Relaxed crystal structures

AuAl2Te4 (P-3m1), relaxed in r2SCAN+rVV10:
{"group": "P-3m1", "cell": {"a": 4.156, "c": 14.217}, "sites": [["Au", "1b", 0, 0, 0.5], ["Al", "2d", "1/3", "2/3", 0.2112], ["Te", "2d", "1/3", "2/3", 0.8748], ["Te", "2d", "1/3", "2/3", 0.3924]]}

Bi2AuTe4 (R-3m), relaxed in r2SCAN+rVV10:
{"group": "R-3m", "cell": {"a": 4.326, "c": 39.884}, "sites": [["Au", "3a", 0, 0, 0], ["Bi", "6c", 0, 0, 0.422], ["Te", "6c", 0, 0, 0.1333], ["Te", "6c", 0, 0, 0.2957]]}

LiBi2Te4 (R-3m), relaxed in r2SCAN+rVV10:
{"group": "R-3m", "cell": {"a": 4.296, "c": 40.897}, "sites": [["Li", "3a", 0, 0, 0], ["Bi", "6c", 0, 0, 0.4218], ["Te", "6c", 0, 0, 0.1328], ["Te", "6c", 0, 0, 0.2934]]}

BiSn2Te4 (R-3m), relaxed in r2SCAN+rVV10:
{"group": "R-3m", "cell": {"a": 4.32, "c": 42.82}, "sites": [["Bi", "3a", 0, 0, 0], ["Sn", "6c", 0, 0, 0.4286], ["Te", "6c", 0, 0, 0.1326], ["Te", "6c", 0, 0, 0.2889]]}

Pb2BiTe3I (R3m), relaxed in r2SCAN+rVV10:
{"group": "R3m", "cell": {"a": 4.47, "c": 44.405}, "sites": [["Bi", "3a", 0, 0, 0], ["Pb", "3a", 0, 0, 0.4283], ["Pb", "3a", 0, 0, 0.5779], ["Te", "3a", 0, 0, 0.1306], ["I", "3a", 0, 0, 0.8681], ["Te", "3a", 0, 0, 0.2887], ["Te", "3a", 0, 0, 0.7045]]}

MgSn2Te4 (R-3m), relaxed in r2SCAN+rVV10:
{"group": "R-3m", "cell": {"a": 4.216, "c": 41.513}, "sites": [["Mg", "3a", 0, 0, 0], ["Sn", "6c", 0, 0, 0.423], ["Te", "6c", 0, 0, 0.1294], ["Te", "6c", 0, 0, 0.2934]]}

CaSn2Te4 (R-3m), relaxed in r2SCAN+rVV10:
{"group": "R-3m", "cell": {"a": 4.283, "c": 42.369}, "sites": [["Ca", "3a", 0, 0, 0], ["Sn", "6c", 0, 0, 0.4272], ["Te", "6c", 0, 0, 0.1325], ["Te", "6c", 0, 0, 0.2875]]}

TlBi2Te4 (R-3m), relaxed in r2SCAN+rVV10:
{"group": "R-3m", "cell": {"a": 4.399, "c": 42.51}, "sites": [["Tl", "3a", 0, 0, 0], ["Bi", "6c", 0, 0, 0.4264], ["Te", "6c", 0, 0, 0.1339], ["Te", "6c", 0, 0, 0.287]]}

TlBi2Te4 (R-3m), relaxed in rev-vdW-DF2:
{"group": "R-3m", "cell": {"a": 4.464, "c": 41.539}, "sites": [["Tl", "3a", 0, 0, 0], ["Bi", "6c", 0, 0, 0.4282], ["Te", "6c", 0, 0, 0.1369], ["Te", "6c", 0, 0, 0.2855]]}

TaTe4S2 (P1), relaxed in r2SCAN+rVV10:
{"group": "P1", "cell": {"a": 9.849, "b": 5.76, "c": 22.218, "alpha": 88.3, "beta": 88.07, "gamma": 89.97}, "sites": [["Ta", "1a", 0, 0, 0], ["Ta", "1a", 0.3337, -0.0036, -0.0008], ["Ta", "1a", 0.6668, -0.0046, -0.0002], ["Ta", "1a", 0.1677, 0.5042, -0.0006], ["Ta", "1a", 0.5, 0.5029, -0.0013], ["Ta", "1a", 0.8332, 0.5059, -0.0004], ["S", "1a", -0.0048, 0.328, 0.0695], ["S", "1a", 0.3284, 0.3233, 0.0693], ["S", "1a", 0.6611, 0.3247, 0.069], ["S", "1a", 0.1621, 0.8246, 0.0698], ["S", "1a", 0.4942, 0.8224, 0.0697], ["S", "1a", 0.8283, 0.8266, 0.0711], ["S", "1a", 0.0052, 0.3424, 0.9295], ["S", "1a", 0.3385, 0.3392, 0.9292], ["S", "1a", 0.6732, 0.3383, 0.9297], ["S", "1a", 0.1711, 0.843, 0.9289], ["S", "1a", 0.5062, 0.8408, 0.9283], ["S", "1a", 0.8399, 0.8431, 0.9295], ["Te", "1a", 0.1953, 0.4246, 0.2415], ["Te", "1a", 0.0129, 0.745, 0.2948], ["Te", "1a", 0.0167, 0.0929, 0.2043], ["Te", "1a", 0.7144, 0.4297, 0.2477], ["Te", "1a", 0.5161, 0.7498, 0.29], ["Te", "1a", 0.5516, 0.0948, 0.2006], ["Te", "1a", 0.4366, 0.3694, 0.414], ["Te", "1a", 0.2444, 0.6903, 0.4589], ["Te", "1a", 0.2496, 0.0506, 0.3688], ["Te", "1a", 0.9368, 0.3627, 0.418], ["Te", "1a", 0.7421, 0.6857, 0.461], ["Te", "1a", 0.7514, 0.0469, 0.3708], ["Te", "1a", 0.1738, 0.2994, 0.5835], ["Te", "1a", -0.0185, 0.6166, 0.6304], ["Te", "1a", -0.0134, -0.0232, 0.5404], ["Te", "1a", 0.6739, 0.3045, 0.5824], ["Te", "1a", 0.4798, 0.622, 0.628], ["Te", "1a", 0.4877, -0.0168, 0.5378], ["Te", "1a", 0.4263, 0.2425, 0.7505], ["Te", "1a", 0.2578, 0.5782, 0.7986], ["Te", "1a", 0.2337, -0.0786, 0.7088], ["Te", "1a", 0.9043, 0.241, 0.7589], ["Te", "1a", 0.7184, 0.5725, 0.7949], ["Te", "1a", 0.7319, -0.0784, 0.7048]]}

AgBi2Te4 (C2/m), relaxed in r2SCAN+rVV10:
{"group": "C2/m", "cell": {"a": 15.173, "b": 8.692, "c": 14.278, "beta": 110.1}, "sites": [["Ag", "4g", 0, 0.2507, 0], ["Ag", "4i", 0.6725, 0, 0.2704], ["Bi", "4i", 0.2494, 0, 0.0067], ["Bi", "4i", 0.1813, 0, 0.284], ["Bi", "8j", 0.4349, 0.2506, 0.2758], ["Te", "8j", 0.2096, 0.2732, 0.1381], ["Te", "4i", 0.4607, 0, 0.1235], ["Te", "4i", 0.9683, 0, 0.1226], ["Te", "8j", 0.6428, 0.2313, 0.395], ["Te", "4i", 0.9097, 0, 0.4274], ["Te", "4i", 0.3891, 0, 0.403]]}

PbSn2Te4 (R3m), relaxed in r2SCAN+rVV10:
{"group": "R3m", "cell": {"a": 4.317, "c": 42.498}, "sites": [["Sn", "3a", 0, 0, 0], ["Pb", "3a", 0, 0, 0.4318], ["Sn", "3a", 0, 0, 0.5766], ["Te", "3a", 0, 0, 0.1383], ["Te", "3a", 0, 0, 0.8719], ["Te", "3a", 0, 0, 0.2893], ["Te", "3a", 0, 0, 0.7066]]}

Pb2BiTe4 (C2/m), relaxed in r2SCAN+rVV10:
{"group": "C2/m", "cell": {"a": 23.365, "b": 4.481, "c": 15.274, "beta": 114}, "sites": [["Bi", "2a", 0, 0, 0], ["Bi", "4i", 0.6251, 0, 0.2798], ["Pb", "4i", 0.3294, 0, 0.0041], ["Pb", "4i", 0.2894, 0, 0.2906], ["Pb", "4i", 0.9608, 0, 0.2864], ["Te", "4i", 0.1451, 0, 0.1378], ["Te", "4i", 0.4786, 0, 0.128], ["Te", "4i", 0.813, 0, 0.137], ["Te", "4i", 0.4422, 0, 0.415], ["Te", "4i", 0.763, 0, 0.4061], ["Te", "4i", 0.1033, 0, 0.3992]]}

AgBi2Te4 (C2/m), relaxed in r2SCAN:
{"group": "C2/m", "cell": {"a": 7.619, "b": 13.136, "c": 27.553, "beta": 91.51}, "sites": [["Ag", "4g", 0, 0.3345, 0], ["Ag", "8j", 0.3612, 0.3322, 0.2544], ["Bi", "4i", 0.6828, 0, 0.1266], ["Bi", "8j", 0.6819, 0.3327, 0.1267], ["Bi", "4i", 0.017, 0, 0.3817], ["Bi", "8j", 0.0402, 0.3271, 0.3824], ["Te", "4i", 0.3484, 0, 0.0579], ["Te", "8j", 0.3437, 0.3294, 0.0592], ["Te", "4i", 0.0169, 0, 0.1949], ["Te", "8j", 0.0281, 0.3316, 0.1939], ["Te", "4i", 0.7127, 0, 0.3131], ["Te", "8j", 0.6928, 0.3304, 0.312], ["Te", "4i", 0.3985, 0, 0.4568], ["Te", "8j", 0.37, 0.3316, 0.4464]]}

AgBi2Te4 (R-3m), relaxed in r2SCAN:
{"group": "R-3m", "cell": {"a": 4.357, "c": 41.002}, "sites": [["Ag", "3a", 0, 0, 0], ["Bi", "6c", 0, 0, 0.4211], ["Te", "6c", 0, 0, 0.1309], ["Te", "6c", 0, 0, 0.2946]]}

AgBi2Te4 (R-3m), relaxed in r2SCAN+rVV10:
{"group": "R-3m", "cell": {"a": 8.617, "c": 61.519}, "sites": [["Ag", "18h", 0.4993, 0.5007, 0.7248], ["Bi", "3a", 0, 0, 0], ["Bi", "9e", 0.5, 0, 0], ["Bi", "6c", 0, 0, 0.4452], ["Bi", "18h", 0.4997, 0.5003, 0.4489], ["Te", "6c", 0, 0, 0.3642], ["Te", "18h", 0.5, 0.5, 0.3641], ["Te", "6c", 0, 0, 0.0827], ["Te", "18h", 0.5021, 0.4979, 0.082], ["Te", "6c", 0, 0, 0.8113], ["Te", "18h", 0.502, 0.498, 0.8103]]}

AgBi2Te4 (P-3m1), relaxed in r2SCAN+rVV10:
{"group": "P-3m1", "cell": {"a": 4.357, "c": 27.76}, "sites": [["Ag", "2d", "1/3", "2/3", 0.9709], ["Bi", "2d", "1/3", "2/3", 0.765], ["Bi", "2c", 0, 0, 0.3839], ["Te", "2d", "1/3", "2/3", 0.0718], ["Te", "2c", 0, 0, 0.1726], ["Te", "2d", "1/3", "2/3", 0.3098], ["Te", "2d", "1/3", "2/3", 0.5537]]}

AgBi2Te4 (C2/m), relaxed in r2SCAN+rVV10:
{"group": "C2/m", "cell": {"a": 27.094, "b": 4.291, "c": 7.593, "beta": 91.23}, "sites": [["Ag", "4i", 0.1036, 0, 0.5266], ["Bi", "4i", 0.6, 0, 0.0415], ["Bi", "4i", 0.2458, 0, 0.2542], ["Te", "4i", 0.0402, 0, 0.2061], ["Te", "4i", 0.5534, 0, 0.6889], ["Te", "4i", 0.185, 0, 0.9029], ["Te", "4i", 0.6749, 0, 0.425]]}
